Relaxed surfaces of Zr5Sb3O (P63/mcm)

Miller indices refer to the conventional cell with roughly a = 8.3 Å, c = 5.8 Å. A slab's termination, or an adsorbate's site, needn't be the most stable one. Unless it was free, the lattice is the bulk crystal's, which may come from another functional.

A (0001) slab (8 O, 24 Sb and 40 Zr atoms), relaxed in PBEsol:
72
Lattice="8.3028 0 0 0 14.3809 0 0 0 26.484" pbc="T T F"
Zr 4.146 2.386 7.543
Zr 8.296 9.597 7.543
O 4.106 7.187 8.187
Sb 1.733 11.541 8.532
Sb 4.998 14.313 8.548
Sb 1.6 2.908 8.551
Sb 5.908 4.267 8.584
Sb 0.692 7.104 8.557
Sb 5.78 10.186 8.588
Zr 3.235 5.534 9.155
Zr 5.972 7.238 9.162
Zr 3.145 8.788 9.152
Zr 1.931 0.038 9.276
Zr 7.323 1.626 9.277
Zr 7.398 12.716 9.274
Zr 8.296 4.776 10.201
Zr 4.146 12.007 10.208
Zr 4.153 2.382 10.322
Zr 8.296 9.599 10.318
O 0.015 14.377 10.585
O 4.161 7.186 10.683
Sb 2.436 4.28 11.743
Sb 7.509 7.157 11.743
Sb 2.492 10.131 11.739
Sb 6.642 2.928 11.786
Sb 6.592 11.48 11.784
Sb 3.392 14.353 11.792
Zr 6.419 0.015 11.91
Zr 0.97 1.628 11.904
Zr 5.084 5.512 11.88
Zr 2.239 7.211 11.874
Zr 5.124 8.842 11.884
Zr 0.945 12.733 11.914
O 0.012 0.002 13.244
Zr 4.151 2.397 13.231
O 4.139 7.188 13.24
Zr 0.002 9.59 13.219
Zr 0 4.794 13.253
Zr 4.149 11.981 13.265
Zr 7.37 1.678 14.604
Zr 3.181 5.562 14.58
Zr 6.035 7.176 14.574
Zr 3.207 8.838 14.57
Zr 7.33 12.729 14.6
Zr 1.912 14.36 14.61
Sb 4.945 0.033 14.741
Sb 1.716 2.911 14.741
Sb 5.812 4.263 14.698
Sb 0.759 7.218 14.692
Sb 5.862 10.091 14.7
Sb 1.66 11.44 14.745
O 8.293 0.005 15.801
O 4.136 7.194 15.899
Zr 8.301 4.809 16.162
Zr 4.158 11.972 16.166
Zr 4.158 2.415 16.283
Zr 0.005 9.564 16.276
Zr 5.131 5.565 17.207
Zr 2.22 7.152 17.208
Zr 5.056 8.856 17.21
Zr 0.917 1.656 17.329
Zr 1.007 12.783 17.333
Zr 6.483 14.334 17.322
Sb 3.459 0.086 17.927
Sb 6.546 2.923 17.9
Sb 2.551 4.283 17.933
Sb 7.456 7.258 17.936
Sb 6.674 11.385 17.896
Sb 2.419 10.03 17.952
O 0.045 0.003 18.297
Zr 0.006 4.804 18.941
Zr 4.158 11.974 18.941

A (0001) slab (4 O, 12 Sb and 20 Zr atoms), relaxed in PBEsol with the first 18 atoms held:
36
Lattice="8.3028 0 0 -4.1514 7.1904 0 0 0 25.0485" pbc="T T F"
Zr 1.894 0 10.371
Sb 4.976 0 10.371
Zr -0.947 1.641 10.371
Sb 1.663 2.881 10.371
Sb -2.488 4.31 10.371
Zr 3.204 5.55 10.371
O 0 0 11.807
Zr 4.151 2.397 11.807
Zr 0 4.794 11.807
Sb 3.327 0 13.242
Zr 6.408 0 13.242
Zr 0.947 1.641 13.242
Sb -1.663 2.881 13.242
Sb 2.488 4.31 13.242
Zr -3.204 5.55 13.242
O 0 0 14.678
Zr 4.151 2.397 14.678
Zr 0 4.794 14.678
Sb 3.305 0 7.346
Sb -1.653 2.862 7.346
Sb 2.499 4.328 7.346
Zr 6.42 0 7.843
Zr 0.941 1.63 7.843
Zr -3.21 5.56 7.843
Zr 4.151 2.397 8.785
Zr 0 4.794 8.785
O 0 0 9.118
Zr 1.87 0 15.994
Zr -0.935 1.619 15.994
Zr 3.217 5.571 15.994
Sb 4.932 0 16.365
Sb 1.686 2.92 16.365
Sb -2.466 4.271 16.365
O 0 0 17.045
Zr 4.151 2.397 17.539
Zr 0 4.794 17.539

A (11-22) slab (10 O, 30 Sb and 50 Zr atoms), relaxed in PBEsol:
90
Lattice="10.0949 0 0 0 14.3809 0 0 0 25.8682" pbc="T T F"
Sb 6.683 0 7.391
Sb 5.938 4.29 7.697
Sb 5.938 10.091 7.697
Sb 0.249 4.274 7.869
Sb 0.249 10.107 7.869
Zr 1.88 1.663 8.053
Zr 8.136 2.454 8.106
Zr 8.136 11.927 8.106
Zr 1.88 12.718 8.053
Zr 3.122 4.602 8.221
Zr 3.122 9.779 8.221
O 3.292 0 8.425
Zr 6.23 7.19 8.478
Sb 9.718 0 8.58
Zr 0.453 7.19 8.634
O 8.347 7.19 8.58
Zr 4.902 1.633 9.013
Zr 4.902 12.748 9.013
Sb 3.312 7.19 9.461
Zr 8.393 5.474 9.989
Zr 8.393 8.907 9.989
Zr 9.962 2.429 10.408
Zr 9.962 11.952 10.408
Sb 2.749 2.923 10.454
Zr 4.908 4.841 10.513
Zr 4.908 9.54 10.513
Sb 2.749 11.458 10.454
Zr 2.598 0 10.644
Zr 7.384 0 10.557
O 4.914 0 10.681
Sb 7.064 2.87 10.744
O 10.013 7.19 10.723
Sb 7.064 11.511 10.744
Zr 1.561 5.581 11.311
Zr 1.561 8.8 11.311
Sb 6.408 7.19 11.351
Sb 10.047 0 12.055
Zr 4.973 1.625 12.369
Zr 4.973 12.755 12.369
Sb 9.397 4.295 12.65
Sb 9.397 10.085 12.65
Zr 9.179 7.19 12.813
O 6.532 0 12.934
Zr 1.485 2.369 12.934
Zr 6.532 4.741 12.934
O 1.485 7.19 12.934
Zr 6.532 9.64 12.934
Zr 1.485 12.012 12.934
Zr 3.885 7.19 13.055
Sb 3.667 4.295 13.218
Sb 3.667 10.085 13.218
Zr 8.091 1.625 13.5
Zr 8.091 12.755 13.5
Sb 3.017 0 13.814
Sb 6.657 7.19 14.517
Zr 1.409 5.581 14.557
Zr 1.409 8.8 14.557
Sb 6 2.87 15.125
O 3.051 7.19 15.145
Sb 6 11.511 15.125
Zr 0.371 0 15.225
O 8.15 0 15.187
Zr 5.681 0 15.311
Sb 0.22 2.923 15.414
Zr 8.156 4.841 15.356
Zr 8.156 9.54 15.356
Sb 0.22 11.458 15.414
Zr 3.102 2.429 15.461
Zr 3.102 11.952 15.461
Zr 4.671 5.474 15.88
Zr 4.671 8.907 15.88
Sb 9.752 7.19 16.407
Zr 8.162 1.633 16.856
Zr 8.162 12.748 16.856
Zr 2.517 7.19 17.235
Sb 3.347 0 17.288
O 4.717 7.19 17.288
O 9.772 0 17.443
Zr 6.834 7.19 17.39
Zr 9.943 4.602 17.648
Zr 9.943 9.779 17.648
Zr 1.089 1.663 17.815
Zr 4.928 2.454 17.762
Zr 4.928 11.927 17.762
Zr 1.089 12.718 17.815
Sb 2.72 4.274 17.999
Sb 2.72 10.107 17.999
Sb 7.127 4.29 18.172
Sb 7.127 10.091 18.172
Sb 6.381 0 18.477

A (10-11) slab (6 O, 18 Sb and 30 Zr atoms), relaxed in PBEsol with the first 18 atoms held:
54
Lattice="8.3028 0 0 4.1514 9.2018 0 0 0 27.8828" pbc="T T F"
Sb 6.64 4.019 11.987
Zr 8.303 1.629 12.059
Sb 4.976 8.062 12.433
Zr 10.197 8.062 12.433
Zr 4.151 5.293 12.807
Sb 2.488 2.903 12.878
Zr 7.356 6.78 13.456
O 8.303 8.958 13.554
Zr 5.099 1.934 13.652
Sb 9.966 5.811 14.23
Zr 8.303 3.42 14.302
Zr 2.257 0.652 14.676
Sb 7.478 0.652 14.676
Sb 5.815 4.694 15.122
Zr 4.151 7.085 15.05
Zr 9.25 8.572 15.7
O 4.151 1.547 15.798
Zr 3.204 3.725 15.896
Sb 6.563 0.291 7.345
Zr 3.991 7.169 7.639
Sb 4.912 4.426 7.727
Sb 6.621 8.476 8.219
Zr 4.248 1.643 8.268
Zr 10.197 4.795 8.364
Zr 7.243 3.306 9.217
O 8.303 5.415 9.224
Zr 9.229 7.625 9.328
Sb 1.63 2.232 9.563
Zr 4.109 9.062 9.79
Zr 6.445 6.284 10.167
Sb 3.366 6.338 10.276
Zr 4.135 3.515 10.509
Sb 5.779 1.119 10.647
Zr 3.12 0.193 11.33
Zr 9.277 4.983 11.282
O 8.262 7.2 11.381
Sb 6.646 7.665 16.569
Zr 8.255 5.182 16.655
Zr 6.032 2.326 16.852
Sb 9.114 2.41 16.911
Sb 10.727 6.528 17.279
Zr 4.087 8.896 17.398
O 4.155 3.327 17.841
Zr 3.224 1.096 17.947
Zr 5.133 5.535 18.015
Zr 2.204 4.158 18.86
Zr 8.391 7.158 18.881
Sb 5.834 0.36 19.363
Zr 8.44 1.643 19.554
Zr 5.054 3.155 19.735
Sb 7.645 4.472 19.663
O 3.989 5.03 19.941
Zr 3.334 7.036 19.924
Sb 5.89 8.432 19.863

A (10-12) slab (8 O, 24 Sb and 40 Zr atoms), relaxed in PBEsol:
72
Lattice="8.3028 0 0 0 15.4848 0 0 0 25.6653" pbc="T T F"
Sb 3.23 1.58 7.415
Zr 4.341 4.191 7.942
Zr 0.058 12.04 7.926
Zr 6.456 1.612 8.057
Sb 6.571 14.158 8.067
Sb 5.979 6.517 8.24
Zr 0.925 0.103 8.493
Sb 1.783 5.378 8.583
Zr 3.458 8.006 8.655
Sb 2.543 13.015 8.676
O 8.287 2.144 9
O 4.088 9.898 9.225
Zr 7.404 4.23 9.644
Zr 0.127 7.562 9.559
Zr 4.19 15.301 9.565
Zr 5.052 11.902 9.796
Sb 7.484 10.269 9.868
Zr 1.907 2.723 10.104
Sb 4.96 2.655 10.247
Zr 2.204 10.486 10.312
Zr 4.158 5.47 10.548
Zr 0 13.135 10.513
Zr 7.385 1.215 10.989
Zr 5.098 8.965 11.024
Sb 1.729 15.446 11.226
Sb 2.469 7.736 11.324
O 0.094 3.228 11.516
Sb 6.653 6.414 11.626
Sb 5.825 14.153 11.644
O 4.122 10.982 11.656
Zr 0.986 5.256 12.175
Zr 8.244 8.731 12.324
Zr 3.18 13.014 12.292
Zr 4.17 0.96 12.423
Sb 3.374 3.735 12.842
Zr 6.426 3.699 12.759
Sb 0.778 11.46 12.823
Zr 6.028 11.496 12.906
Zr 8.284 14.234 13.242
Zr 4.21 6.463 13.342
Zr 0.971 2.18 13.373
Zr 3.165 9.938 13.491
Sb 6.629 1.042 14.021
O 0.029 4.212 14.009
Sb 5.802 8.781 14.039
O 4.057 11.967 14.15
Sb 1.682 7.459 14.341
Sb 2.422 15.233 14.439
Zr 7.356 6.23 14.642
Zr 5.069 13.98 14.676
Zr 8.296 9.724 15.117
Zr 4.151 2.06 15.153
Zr 1.947 4.709 15.353
Sb 7.494 12.539 15.418
Zr 2.244 12.472 15.561
Sb 4.97 4.925 15.798
Zr 7.402 3.292 15.869
Zr 5.051 10.964 16.021
Zr 4.024 7.633 16.107
Zr 8.264 15.379 16.1
O 0.064 5.297 16.44
O 4.167 13.05 16.665
Sb 1.608 2.179 16.99
Zr 0.693 7.188 17.011
Sb 2.369 9.817 17.082
Zr 3.226 15.091 17.172
Sb 6.475 8.678 17.425
Sb 5.883 1.037 17.598
Zr 5.998 13.583 17.608
Zr 4.093 3.155 17.739
Zr 8.113 11.004 17.723
Sb 0.922 13.614 18.25
